Relaxed crystal structures

Nd3Ga5O12 (Ia-3d), relaxed in r2SCAN:
{"group": "Ia-3d", "cell": {"a": 12.539}, "sites": [["Nd", "24c", 0.125, 0, 0.25], ["Ga", "16a", 0, 0, 0], ["Ga", "24d", 0.375, 0, 0.25], ["O", "96h", -0.0302, 0.0522, 0.1484]]}

NdAlO3 (Pm-3m), relaxed in r2SCAN:
{"group": "Pm-3m", "cell": {"a": 3.744}, "sites": [["Nd", "1b", 0.5, 0.5, 0.5], ["Al", "1a", 0, 0, 0], ["O", "3d", 0.5, 0, 0]]}

Nd3Al5O12 (Ia-3d), relaxed in r2SCAN:
{"group": "Ia-3d", "cell": {"a": 12.26}, "sites": [["Nd", "24c", 0.125, 0, 0.25], ["Al", "16a", 0, 0, 0], ["Al", "24d", 0.375, 0, 0.25], ["O", "96h", -0.0334, 0.047, 0.1474]]}

Nd2LuGa5O12 (I41/acd), relaxed in r2SCAN:
{"group": "I4_1/acd", "origin": 2, "cell": {"a": 12.444, "c": 12.401}, "sites": [["Lu", "8b", 0, 0.25, 0.125], ["Nd", "16e", 0.1242, 0, 0.25], ["Ga", "16c", 0, 0, 0], ["Ga", "8a", 0, 0.25, 0.375], ["Ga", "16e", 0.3754, 0, 0.25], ["O", "32g", -0.0309, 0.0565, 0.1482], ["O", "32g", 0.1482, -0.0309, 0.0537], ["O", "32g", 0.0505, 0.1511, -0.0249]]}

Nd3In2Al3O12 (Ia-3d), relaxed in r2SCAN:
{"group": "Ia-3d", "cell": {"a": 12.681}, "sites": [["Nd", "24c", 0.125, 0, 0.25], ["In", "16a", 0, 0, 0], ["Al", "24d", 0.375, 0, 0.25], ["O", "96h", -0.0342, 0.0554, 0.158]]}

Nd2SmGa5O12 (I41/acd), relaxed in r2SCAN:
{"group": "I4_1/acd", "origin": 2, "cell": {"a": 12.513, "c": 12.501}, "sites": [["Sm", "8b", 0, 0.25, 0.125], ["Nd", "16e", 0.1248, 0, 0.25], ["Ga", "16c", 0, 0, 0], ["Ga", "8a", 0, 0.25, 0.375], ["Ga", "16e", 0.3752, 0, 0.25], ["O", "32g", -0.0304, 0.0534, 0.1483], ["O", "32g", 0.1483, -0.0304, 0.0526], ["O", "32g", 0.0517, 0.1491, -0.0288]]}

Nd2LuGa5O12 (I4122), relaxed in r2SCAN:
{"group": "I4_122", "cell": {"a": 12.416, "c": 12.45}, "sites": [["Lu", "8f", 0.8743, 0.25, 0.125], ["Nd", "8f", 0.3748, 0.25, 0.125], ["Nd", "4a", 0, 0, 0], ["Nd", "4b", 0, 0, 0.5], ["Ga", "16g", 0.0037, 0.7512, 0.8758], ["Ga", "8c", 0, 0, 0.2497], ["Ga", "8f", 0.6281, 0.25, 0.125], ["Ga", "8f", 0.1218, 0.25, 0.125], ["O", "16g", -0.0235, -0.1983, 0.0257], ["O", "16g", 0.1521, -0.2738, -0.0696], ["O", "16g", 0.0591, -0.1007, -0.1566], ["O", "16g", 0.0318, -0.3022, -0.2734], ["O", "16g", -0.147, -0.2175, -0.1761], ["O", "16g", -0.0518, -0.3973, -0.0948]]}

Nd2LuGa5O12 (I-42d), relaxed in r2SCAN:
{"group": "I-42d", "cell": {"a": 12.419, "c": 12.451}, "sites": [["Lu", "8d", 0.125, 0.25, 0.125], ["Nd", "8d", 0.6258, 0.25, 0.125], ["Nd", "8c", 0, 0, 0.2493], ["Ga", "16e", 0.0003, 0.2472, 0.8773], ["Ga", "4a", 0, 0, 0], ["Ga", "4b", 0, 0, 0.5], ["Ga", "8d", 0.3718, 0.25, 0.125], ["Ga", "8d", 0.8778, 0.25, 0.125], ["O", "16e", -0.0227, 0.3006, 0.026], ["O", "16e", 0.1494, 0.2172, -0.0681], ["O", "16e", 0.0525, 0.3968, -0.156], ["O", "16e", 0.033, 0.1966, -0.2731], ["O", "16e", -0.15, 0.2729, -0.175], ["O", "16e", -0.0576, 0.1004, -0.0943]]}
